Relaxed surfaces of MnMgGe (P4/nmm)

Miller indices refer to the conventional cell with roughly a = 4.1 Å, c = 6.9 Å. A slab's termination, or an adsorbate's site, needn't be the most stable one. Unless it was free, the lattice is the bulk crystal's, which may come from another functional.

A (001) slab (4 Ge, 4 Mg and 4 Mn atoms), relaxed in r2SCAN:
12
Lattice="4.0119 0 0 0 4.0119 0 0 0 25.2739" pbc="T T F"
Mg 3.009 3.009 7.28
Ge 1.003 1.003 7.693
Mn 3.009 1.003 9.361
Mn 1.003 3.009 9.361
Ge 3.009 3.009 10.969
Mg 1.003 1.003 11.573
Mg 3.009 3.009 13.701
Ge 1.003 1.003 14.305
Mn 3.009 1.003 15.913
Mn 1.003 3.009 15.913
Ge 3.009 3.009 17.581
Mg 1.003 1.003 17.994
